Relaxed structures: Fm-3m NaCl(110) on I4/mcm KInTe2(211)

7 cells of NaCl(110) on 2 of KInTe2(211), with [1-12] along [1-1-1]; the film is strained by +4.9% and −0.2% in the plane and −1.7% along its normal. The learned potential PET-MAD placed the film on the substrate, for up to three pairs of terminations. DFT then relaxed up to 6 Å on each side of the interface, with the rest of the substrate held and the rest of the film rigid, and the same atoms of each slab alone.

The interface (70 Cl, 28 In, 28 K, 70 Na and 56 Te atoms), relaxed in r2SCAN+rVV10:
252
Lattice="7.1144 0 0 -2.883 22.4551 0 0 0 56" pbc="T T F"
K 5.352 10.791 7.13
K 3.91 22.019 7.13
Te 2.963 4.546 7.294
Te 1.522 15.774 7.294
In 5.613 5.2 7.701
Te -0.33 7.585 7.685
Te 1.68 11.004 7.72
In 4.171 16.428 7.701
Te -1.772 18.812 7.685
Te 0.238 22.232 7.72
Te 6.735 2.767 8.461
Te 5.294 13.995 8.461
In 3.936 2.298 8.679
K 3.248 7.966 8.742
In 2.495 13.526 8.679
K 1.806 19.194 8.742
K 1.35 5.335 10.417
In 0.706 10.856 10.397
K -0.091 16.563 10.417
In -0.735 22.083 10.397
Te 5.024 10.507 10.682
Te 3.582 21.734 10.682
Te 4.937 5.758 11.156
Te 3.496 16.986 11.156
Te 3.04 2.124 11.348
Te 1.598 13.352 11.348
Te 1.574 8.619 11.863
Te 0.133 19.846 11.863
K 6.618 2.618 12.113
In 5.898 8.231 12.113
K 5.177 13.845 12.113
In 4.456 19.459 12.113
In 4.007 5.592 13.82
K 3.286 11.206 13.82
In 2.565 16.82 13.82
K 1.844 22.433 13.82
Te 1.216 5.205 14.07
Te -0.226 16.432 14.07
Te 1.17 0.464 14.571
Te -0.271 11.692 14.571
Te 4.952 8.081 14.775
Te 3.511 19.309 14.775
Te 4.907 3.34 15.276
Te 3.465 14.568 15.276
In 2.116 2.953 15.526
K 1.395 8.567 15.526
In 0.674 14.181 15.526
K -0.046 19.794 15.526
In 0.225 0.314 17.232
K -0.496 5.928 17.232
In -1.217 11.541 17.232
K -1.937 17.155 17.232
Te 3.107 11.154 17.483
Te 1.665 22.381 17.483
Te 3.061 6.413 17.984
Te 1.62 17.641 17.984
Te 1.17 2.803 18.188
Te -0.271 14.03 18.188
Te -0.317 9.289 18.688
Te -1.758 20.517 18.688
K 4.727 3.288 18.939
In 4.007 8.902 18.939
K 3.286 14.516 18.939
In 2.565 20.13 18.939
K 2.837 0.649 20.645
In 2.116 6.263 20.645
K 1.395 11.877 20.645
In 0.674 17.49 20.645
Te -0.675 5.875 20.896
Te -2.116 17.103 20.896
Te 6.394 1.135 21.396
Te 4.952 12.362 21.396
Te 3.061 8.752 21.601
Te 1.62 19.979 21.601
Te 3.015 4.011 22.101
Te 1.574 15.238 22.101
In 0.225 3.623 22.352
K -0.496 9.237 22.352
In -1.217 14.851 22.352
K -1.937 20.465 22.352
In 5.448 0.984 24.058
K 4.727 6.598 24.058
In 4.007 12.212 24.058
K 3.286 17.826 24.058
Te 2.657 0.597 24.308
Te 1.216 11.825 24.308
Te 1.217 7.069 24.678
Te -0.215 18.294 24.714
Te 6.437 3.442 25.029
Te 5.025 14.657 25.02
Te 4.872 9.924 25.468
Te 3.38 21.21 25.633
In 2.079 9.555 25.703
K 1.544 15.049 25.71
In 0.592 20.8 25.739
K 2.903 3.808 25.801
In 0.2 6.965 27.265
In -1.174 18.078 27.326
Te 4.575 6.445 27.55
K -0.336 12.515 27.666
Te 3.237 17.529 27.716
K 0.878 1.4 27.98
Te 0.982 9.418 28.359
Te -0.599 20.608 28.356
Te 3.295 12.864 28.545
Te 0.022 15.92 28.738
K 4.383 9.533 28.846
Te 4.494 1.932 28.904
Te 1.283 4.92 28.89
In 4.428 15.283 28.924
In 5.678 4.356 29.044
K 2.643 20.654 29.206
Na 1.017 7.215 31.265
Na 3.004 3.725 31.415
Cl 5.315 5.411 31.446
Cl 0.757 2.215 31.489
Cl 0.279 12.046 31.474
Na 2.561 13.472 31.512
Na 0.809 17.113 31.491
Cl 3.217 8.893 31.597
Cl 4.68 15.248 31.566
Cl 3.031 18.71 31.578
Na -1.676 20.169 31.646
Na 5.51 0.962 31.697
Cl 0.563 21.676 31.71
Na 5.321 10.529 31.919
Na -0.397 3.957 33.345
Cl 1.897 5.574 33.325
Cl -0.47 8.69 33.313
Na 1.706 10.433 33.326
Na -0.815 13.721 33.321
Na 2.056 0.817 33.435
Na 4.244 7.149 33.38
Cl 1.527 15.282 33.39
Cl -0.67 18.432 33.416
Cl 4.317 2.465 33.533
Cl 3.964 12.088 33.52
Na 3.976 16.965 33.455
Na 1.684 20.103 33.512
Cl 3.992 21.695 33.456
Na 0.686 7.188 35.325
Cl 0.476 12.032 35.337
Na 5.566 0.826 35.396
Cl 0.777 2.429 35.389
Na 3.093 4.049 35.376
Cl 5.458 5.621 35.354
Cl 2.995 8.813 35.363
Na 5.299 10.414 35.402
Na 2.804 13.684 35.373
Cl -1.942 15.271 35.37
Na 0.419 16.838 35.385
Cl 2.787 18.458 35.425
Na -1.965 20.072 35.384
Cl 0.353 21.663 35.434
Na 1.982 0.813 37.319
Cl 4.317 2.417 37.319
Na -0.463 4.021 37.319
Cl 1.872 5.625 37.319
Na 4.207 7.229 37.319
Cl -0.572 8.833 37.319
Na 1.762 10.437 37.319
Cl 4.097 12.041 37.319
Na -0.682 13.645 37.319
Cl 1.653 15.249 37.319
Na 3.988 16.852 37.319
Cl -0.792 18.456 37.319
Na 1.543 20.06 37.319
Cl 3.878 21.664 37.319
Na 5.539 0.813 39.249
Cl 0.759 2.417 39.249
Na 3.094 4.021 39.249
Cl 5.429 5.625 39.249
Na 0.65 7.229 39.249
Cl 2.985 8.833 39.249
Na 5.32 10.437 39.249
Cl 0.54 12.041 39.249
Na 2.875 13.645 39.249
Cl -1.904 15.249 39.249
Na 0.431 16.852 39.249
Cl 2.766 18.456 39.249
Na -2.014 20.06 39.249
Cl 0.321 21.664 39.249
Na 1.982 0.813 41.179
Cl 4.317 2.417 41.179
Na -0.463 4.021 41.179
Cl 1.872 5.625 41.179
Na 4.207 7.229 41.179
Cl -0.572 8.833 41.179
Na 1.762 10.437 41.179
Cl 4.097 12.041 41.179
Na -0.682 13.645 41.179
Cl 1.653 15.249 41.179
Na 3.988 16.852 41.179
Cl -0.792 18.456 41.179
Na 1.543 20.06 41.179
Cl 3.878 21.664 41.179
Na 5.539 0.813 43.109
Cl 0.759 2.417 43.109
Na 3.094 4.021 43.109
Cl 5.429 5.625 43.109
Na 0.65 7.229 43.109
Cl 2.985 8.833 43.109
Na 5.32 10.437 43.109
Cl 0.54 12.041 43.109
Na 2.875 13.645 43.109
Cl -1.904 15.249 43.109
Na 0.431 16.852 43.109
Cl 2.766 18.456 43.109
Na -2.014 20.06 43.109
Cl 0.321 21.664 43.109
Na 1.979 0.815 45.008
Na -0.465 4.023 45.008
Na 4.205 7.231 45.008
Na 1.76 10.439 45.008
Na -0.684 13.646 45.008
Na 3.986 16.854 45.008
Na 1.541 20.062 45.008
Cl 4.32 2.418 45.052
Cl 1.875 5.626 45.052
Cl -0.569 8.834 45.052
Cl 4.101 12.042 45.052
Cl 1.656 15.25 45.052
Cl -0.789 18.458 45.052
Cl 3.881 21.666 45.052
Na 5.548 0.819 47.046
Cl 0.764 2.422 46.956
Na 3.104 4.027 47.046
Cl 5.434 5.63 46.956
Na 0.659 7.235 47.046
Cl 2.989 8.838 46.956
Na 5.329 10.443 47.046
Cl 0.545 12.046 46.956
Na 2.884 13.651 47.046
Cl -1.9 15.254 46.956
Na 0.44 16.859 47.046
Cl 2.77 18.462 46.956
Na -2.005 20.067 47.046
Cl 0.325 21.67 46.956
Na 1.988 0.821 48.716
Na -0.457 4.028 48.716
Na 4.213 7.236 48.716
Na 1.768 10.444 48.716
Na -0.676 13.652 48.716
Na 3.994 16.86 48.716
Na 1.549 20.068 48.716
Cl 4.325 2.421 48.907
Cl 1.881 5.628 48.907
Cl -0.564 8.836 48.907
Cl 4.106 12.044 48.907
Cl 1.661 15.252 48.907
Cl -0.783 18.46 48.907
Cl 3.887 21.668 48.907

The strained slab of Fm-3m NaCl(110) alone (70 Cl and 70 Na atoms), relaxed in r2SCAN+rVV10:
140
Lattice="7.1144 0 0 -2.883 22.4551 0 0 0 30.72" pbc="T T F"
Cl 0.761 2.419 6.662
Cl 5.432 5.624 6.664
Cl 2.989 8.829 6.666
Cl 0.535 12.033 6.664
Cl -1.908 15.242 6.664
Cl 2.765 18.454 6.663
Cl 0.319 21.661 6.662
Na 5.535 0.815 6.849
Na 3.093 4.022 6.851
Na 0.651 7.229 6.855
Na 5.315 10.435 6.854
Na 2.869 13.64 6.853
Na 0.424 16.854 6.853
Na -2.023 20.063 6.852
Na 1.979 0.811 8.52
Na -0.463 4.021 8.522
Na 4.211 7.225 8.523
Na 1.756 10.433 8.526
Na -0.688 13.64 8.522
Na 3.986 16.85 8.517
Na 1.54 20.058 8.519
Cl 4.315 2.417 8.617
Cl 1.869 5.624 8.619
Cl -0.576 8.831 8.622
Cl 4.09 12.039 8.622
Cl 1.645 15.248 8.617
Cl -0.798 18.457 8.616
Cl 3.872 21.667 8.617
Cl 0.756 2.412 10.531
Cl 5.427 5.622 10.532
Cl 2.974 8.826 10.532
Cl 0.535 12.037 10.531
Cl -1.912 15.245 10.53
Cl 2.76 18.454 10.528
Cl 0.316 21.66 10.529
Na 5.533 0.812 10.571
Na 3.088 4.02 10.574
Na 0.654 7.232 10.576
Na 5.309 10.431 10.575
Na 2.867 13.643 10.572
Na 0.425 16.85 10.573
Na -2.021 20.057 10.574
Na 1.976 0.809 12.47
Cl 4.311 2.413 12.47
Na -0.469 4.017 12.47
Cl 1.866 5.621 12.47
Na 4.201 7.225 12.47
Cl -0.578 8.829 12.47
Na 1.757 10.433 12.47
Cl 4.092 12.037 12.47
Na -0.688 13.64 12.47
Cl 1.647 15.245 12.47
Na 3.982 16.848 12.47
Cl -0.797 18.452 12.47
Na 1.538 20.056 12.47
Cl 3.873 21.66 12.47
Na 5.533 0.809 14.4
Cl 0.754 2.413 14.4
Na 3.089 4.017 14.4
Cl 5.424 5.621 14.4
Na 0.644 7.225 14.4
Cl 2.979 8.829 14.4
Na 5.314 10.433 14.4
Cl 0.535 12.037 14.4
Na 2.869 13.64 14.4
Cl -1.91 15.245 14.4
Na 0.425 16.848 14.4
Cl 2.76 18.452 14.4
Na -2.02 20.056 14.4
Cl 0.315 21.66 14.4
Na 1.976 0.809 16.33
Cl 4.311 2.413 16.33
Na -0.469 4.017 16.33
Cl 1.866 5.621 16.33
Na 4.201 7.225 16.33
Cl -0.578 8.829 16.33
Na 1.757 10.433 16.33
Cl 4.092 12.037 16.33
Na -0.688 13.64 16.33
Cl 1.647 15.245 16.33
Na 3.982 16.848 16.33
Cl -0.797 18.452 16.33
Na 1.538 20.056 16.33
Cl 3.873 21.66 16.33
Na 5.533 0.809 18.259
Cl 0.754 2.413 18.259
Na 3.089 4.017 18.259
Cl 5.424 5.621 18.259
Na 0.644 7.225 18.259
Cl 2.979 8.829 18.259
Na 5.314 10.433 18.259
Cl 0.535 12.037 18.259
Na 2.869 13.64 18.259
Cl -1.91 15.245 18.259
Na 0.425 16.848 18.259
Cl 2.76 18.452 18.259
Na -2.02 20.056 18.259
Cl 0.315 21.66 18.259
Na 1.974 0.811 20.159
Cl 4.314 2.414 20.202
Na -0.471 4.019 20.159
Cl 1.869 5.622 20.202
Na 4.199 7.227 20.159
Cl -0.575 8.83 20.202
Na 1.754 10.434 20.159
Cl 4.095 12.038 20.202
Na -0.69 13.642 20.159
Cl 1.65 15.246 20.202
Na 3.98 16.85 20.159
Cl -0.794 18.454 20.202
Na 1.535 20.058 20.159
Cl 3.876 21.662 20.202
Cl 0.758 2.418 22.107
Cl 5.428 5.626 22.107
Cl 2.983 8.834 22.107
Cl 0.539 12.042 22.107
Cl -1.906 15.25 22.107
Cl 2.764 18.458 22.107
Cl 0.32 21.666 22.107
Na 5.543 0.815 22.197
Na 3.098 4.023 22.197
Na 0.653 7.231 22.197
Na 5.323 10.439 22.197
Na 2.879 13.647 22.197
Na 0.434 16.855 22.197
Na -2.01 20.062 22.197
Na 1.982 0.816 23.867
Na -0.463 4.024 23.867
Na 4.207 7.232 23.867
Na 1.763 10.44 23.867
Na -0.682 13.648 23.867
Na 3.988 16.856 23.867
Na 1.544 20.064 23.867
Cl 4.32 2.417 24.058
Cl 1.875 5.624 24.058
Cl -0.569 8.832 24.058
Cl 4.1 12.04 24.058
Cl 1.656 15.248 24.058
Cl -0.789 18.456 24.058
Cl 3.881 21.664 24.058
